Relaxed surfaces of ScTi8N9 (I4/mmm)

Miller indices refer to the conventional cell with roughly a = 9.1 Å, c = 4.3 Å. A slab's termination, or an adsorbate's site, needn't be the most stable one. Unless it was free, the lattice is the bulk crystal's, which may come from another functional.

A (110) slab (18 N, 2 Sc and 16 Ti atoms), relaxed in RPBE with the first 18 atoms held:
36
Lattice="4.2997 0 0 2.1499 6.454 0 0 0 25.6601" pbc="T T F"
N 2.15 0 6.168
N 4.3 2.147 6.167
N 2.15 4.307 6.167
Ti 0 0 6.327
Ti 2.15 2.151 6.352
Ti 4.3 4.303 6.352
N 0 0 8.308
Ti 2.15 0 8.359
N 2.15 2.142 8.356
Ti 4.3 2.181 8.362
Ti 2.15 4.273 8.362
N 4.3 4.312 8.356
Sc 0 0 10.506
N 2.15 0 10.506
Ti 2.15 2.167 10.506
N 4.3 2.189 10.506
N 2.15 4.265 10.506
Ti 4.3 4.287 10.506
N 2.15 2.149 12.632
N 4.3 4.305 12.632
N 0 0 12.685
Ti 2.15 0 12.671
Ti 4.3 2.158 12.702
Ti 2.15 4.296 12.702
Ti 0 0 14.787
N 2.15 0 14.821
Ti 2.15 2.118 14.76
N 4.3 2.158 14.804
N 2.15 4.296 14.804
Ti 4.3 4.336 14.76
Ti 4.3 2.172 16.782
Ti 2.15 4.282 16.782
N 0 0 17.005
Sc 2.15 0 16.998
N 2.15 2.211 16.974
N 4.3 4.243 16.974

A (110) slab (18 N, 2 Sc and 16 Ti atoms), relaxed in RPBE with the first 18 atoms held:
36
Lattice="4.2997 0 0 2.1499 6.454 0 0 0 25.6601" pbc="T T F"
N 0 0 6.155
Sc 2.15 0 6.162
N 2.15 2.212 6.183
N 4.3 4.242 6.183
Ti 4.3 2.171 6.375
Ti 2.15 4.283 6.375
N 2.15 0 8.338
Ti 0 0 8.372
Ti 2.15 2.121 8.395
N 4.3 2.158 8.358
N 2.15 4.296 8.358
Ti 4.3 4.333 8.395
N 0 0 10.465
Ti 2.15 0 10.487
N 2.15 2.148 10.506
Ti 4.3 2.172 10.482
Ti 2.15 4.282 10.482
N 4.3 4.306 10.506
N 2.15 0 12.631
N 4.3 2.187 12.627
N 2.15 4.267 12.627
Sc 0 0 12.651
Ti 2.15 2.167 12.684
Ti 4.3 4.287 12.684
N 0 0 14.847
Ti 2.15 0 14.792
N 2.15 2.141 14.804
Ti 4.3 2.181 14.789
Ti 2.15 4.273 14.789
N 4.3 4.313 14.804
Ti 0 0 16.824
Ti 2.15 2.151 16.8
Ti 4.3 4.303 16.8
N 2.15 0 16.983
N 4.3 2.146 16.984
N 2.15 4.308 16.984

A (110) slab with H added as an adsorbate (1 H, 36 N, 4 Sc and 32 Ti atoms), relaxed in RPBE with the first 36 atoms held:
73
Lattice="2.1499 6.454 0 -8.5995 0 0 0 0 25.6601" pbc="T T F"
N -6.45 0 6.168
N -2.15 0 6.168
N -4.3 2.147 6.167
N 0 2.147 6.167
N -6.45 4.307 6.167
N -2.15 4.307 6.167
Ti -4.3 0 6.327
Ti 0 0 6.327
Ti -6.45 2.151 6.352
Ti -2.15 2.151 6.352
Ti -4.3 4.303 6.352
Ti 0 4.303 6.352
N -4.3 0 8.308
N 0 0 8.308
Ti -6.45 0 8.359
Ti -2.15 0 8.359
N -6.45 2.142 8.356
N -2.15 2.142 8.356
Ti -4.3 2.181 8.362
Ti 0 2.181 8.362
Ti -6.45 4.273 8.362
N -4.3 4.312 8.356
Ti -2.15 4.273 8.362
N 0 4.312 8.356
N -6.45 0 10.506
Sc -4.3 0 10.506
N -2.15 0 10.506
Sc 0 0 10.506
Ti -6.45 2.167 10.506
N -4.3 2.189 10.506
Ti -2.15 2.167 10.506
N 0 2.189 10.506
N -6.45 4.265 10.506
Ti -4.3 4.287 10.506
N -2.15 4.265 10.506
Ti 0 4.287 10.506
N -6.449 2.147 12.634
N -2.15 2.149 12.634
N -4.3 4.305 12.633
N 0 4.306 12.632
Ti -6.453 0 12.679
N -4.301 0.001 12.689
Ti -2.147 0.004 12.68
N 0.002 0.002 12.687
Ti -4.301 2.159 12.682
Ti 0 2.16 12.706
Ti -6.451 4.295 12.707
Ti -2.147 4.291 12.699
N -6.449 0 14.825
Ti -4.3 0.042 14.803
N -2.151 0 14.831
Ti -6.396 2.14 14.771
Ti -2.203 2.113 14.766
N -4.3 2.158 14.805
N -0.001 2.157 14.803
N -6.449 4.303 14.81
Ti -4.305 4.285 14.766
N -2.15 4.302 14.805
Ti 0.005 4.338 14.758
Ti -6.449 6.452 14.791
Ti -0.002 2.174 16.77
Ti -6.456 4.283 16.791
Ti -2.144 4.285 16.778
N -6.467 2.216 16.947
N -2.133 2.212 16.946
N -2.15 6.415 16.947
Sc -6.446 0.006 17.016
Sc -2.154 0.004 17.026
N 0.001 0.01 16.993
Ti -4.298 2.19 17.003
N -0.003 4.247 16.966
N -4.298 4.258 16.952
H -4.298 2.067 18.786

A (110) slab with H added as an adsorbate (1 H, 36 N, 4 Sc and 32 Ti atoms), relaxed in RPBE with the first 36 atoms held:
73
Lattice="2.1499 6.454 0 -8.5995 0 0 0 0 25.6601" pbc="T T F"
Sc -6.45 0 6.162
N -4.3 0 6.155
Sc -2.15 0 6.162
N 0 0 6.155
N -6.45 2.212 6.183
N -2.15 2.212 6.183
N -4.3 4.242 6.183
N 0 4.242 6.183
Ti -4.3 2.171 6.375
Ti 0 2.171 6.375
Ti -6.45 4.283 6.375
Ti -2.15 4.283 6.375
N -6.45 0 8.338
N -2.15 0 8.338
Ti -4.3 0 8.372
Ti 0 0 8.372
Ti -6.45 2.121 8.395
Ti -2.15 2.121 8.395
N -4.3 2.158 8.358
N 0 2.158 8.358
N -6.45 4.296 8.358
Ti -4.3 4.333 8.395
N -2.15 4.296 8.358
Ti 0 4.333 8.395
Ti -6.45 0 10.487
N -4.3 0 10.465
Ti -2.15 0 10.487
N 0 0 10.465
N -6.45 2.148 10.506
N -2.15 2.148 10.506
Ti -4.3 2.172 10.482
Ti 0 2.172 10.482
Ti -6.45 4.282 10.482
N -4.3 4.306 10.506
Ti -2.15 4.282 10.482
N 0 4.306 10.506
N -6.449 0.002 12.634
N -2.151 0 12.634
N -4.301 2.19 12.631
N 0.001 2.188 12.629
N -6.449 4.265 12.629
Ti -4.3 4.29 12.65
N -2.15 4.268 12.629
Sc -4.298 0.001 12.659
Ti -6.458 2.169 12.687
Ti -2.142 2.169 12.687
Ti 0 4.287 12.683
Sc 2.148 6.453 12.657
N -6.449 2.14 14.816
N -2.151 2.14 14.814
Ti -4.298 2.223 14.796
Ti -0.001 2.176 14.792
Ti -6.392 4.294 14.8
N -4.3 4.306 14.806
Ti -2.209 4.268 14.798
N 0 4.308 14.81
Ti -4.303 6.399 14.807
Ti 0.003 6.451 14.799
N -4.301 0.002 14.859
N 0.001 0.004 14.854
Ti -6.457 2.151 16.808
Ti -2.145 2.152 16.814
Ti 0.001 4.303 16.797
Ti -2.143 6.448 16.834
Ti 2.142 6.451 16.84
N -6.447 0.016 16.966
N -4.302 2.129 16.954
N 0.003 2.151 16.98
N -6.466 4.305 16.963
Ti -4.3 4.311 17.04
N -2.135 4.305 16.96
N -0.004 6.451 16.984
H -4.301 4.291 18.807

A (110) slab with H added as an adsorbate (1 H, 36 N, 4 Sc and 32 Ti atoms), relaxed in RPBE with the first 36 atoms held:
73
Lattice="2.1499 6.454 0 -8.5995 0 0 0 0 25.6601" pbc="T T F"
N -6.45 0 6.168
N -2.15 0 6.168
N -4.3 2.147 6.167
N 0 2.147 6.167
N -6.45 4.307 6.167
N -2.15 4.307 6.167
Ti -4.3 0 6.327
Ti 0 0 6.327
Ti -6.45 2.151 6.352
Ti -2.15 2.151 6.352
Ti -4.3 4.303 6.352
Ti 0 4.303 6.352
N -4.3 0 8.308
N 0 0 8.308
Ti -6.45 0 8.359
Ti -2.15 0 8.359
N -6.45 2.142 8.356
N -2.15 2.142 8.356
Ti -4.3 2.181 8.362
Ti 0 2.181 8.362
Ti -6.45 4.273 8.362
N -4.3 4.312 8.356
Ti -2.15 4.273 8.362
N 0 4.312 8.356
N -6.45 0 10.506
Sc -4.3 0 10.506
N -2.15 0 10.506
Sc 0 0 10.506
Ti -6.45 2.167 10.506
N -4.3 2.189 10.506
Ti -2.15 2.167 10.506
N 0 2.189 10.506
N -6.45 4.265 10.506
Ti -4.3 4.287 10.506
N -2.15 4.265 10.506
Ti 0 4.287 10.506
Ti -6.45 0 12.633
N -6.449 2.15 12.636
N -2.15 2.149 12.635
N -4.3 4.304 12.636
N 0 4.305 12.635
N -4.298 0.001 12.689
Ti -2.15 0 12.672
N -0.001 -0.001 12.689
Ti -4.3 2.154 12.709
Ti -0.001 2.155 12.712
Ti -6.45 4.3 12.708
Ti -2.149 4.299 12.712
Ti -8.545 0.01 14.811
N -6.45 0 14.792
N -2.15 0 14.82
Ti -6.451 2.068 14.774
Ti -2.148 2.108 14.765
N -4.303 2.159 14.808
N 0.003 2.163 14.808
N -6.446 4.295 14.808
N -2.153 4.291 14.808
Ti -0.001 4.346 14.765
Ti -4.298 4.386 14.774
Ti -2.204 6.444 14.811
Ti -4.31 2.163 16.782
Ti 0.01 2.171 16.785
Ti -6.439 4.291 16.782
Ti -2.16 4.283 16.785
N -6.447 2.212 16.943
N -4.302 4.242 16.943
N -4.305 0.002 16.96
Sc -2.15 0 17.016
N -2.153 2.207 16.959
N 0.004 4.247 16.959
N -6.444 6.453 16.96
Sc -6.45 0 17.414
H -6.449 0 19.301
